Relaxed structures: VCd12

In VCd12, every V atom was replaced by Mo, Ta or W. Each began in the structure of VCd12, and the atoms and the lattice relaxed within its symmetry.

VCd12 (Im-3), spin-polarized, relaxed in r2SCAN (VASP):
{"group": "Im-3", "cell": {"a": 8.283}, "sites": [["Cd", "24g", 0, 0.3104, 0.1835], ["V", "2a", 0, 0, 0]]}

VCd12 (Im-3), spin-polarized, relaxed in PBEsol (GPAW):
{"group": "Im-3", "cell": {"a": 8.132}, "sites": [["Cd", "24g", 0, 0.3102, 0.1832], ["V", "2a", 0, 0, 0]]}

MoCd12 (Im-3), relaxed in PBEsol (GPAW):
{"group": "Im-3", "cell": {"a": 8.117}, "sites": [["Cd", "24g", 0, 0.3109, 0.1819], ["Mo", "2a", 0, 0, 0]]}

TaCd12 (Im-3), relaxed in PBEsol (GPAW):
{"group": "Im-3", "cell": {"a": 8.175}, "sites": [["Cd", "24g", 0, 0.3141, 0.1809], ["Ta", "2a", 0, 0, 0]]}

WCd12 (Im-3), relaxed in PBEsol (GPAW):
{"group": "Im-3", "cell": {"a": 8.12}, "sites": [["Cd", "24g", 0, 0.3113, 0.1818], ["W", "2a", 0, 0, 0]]}
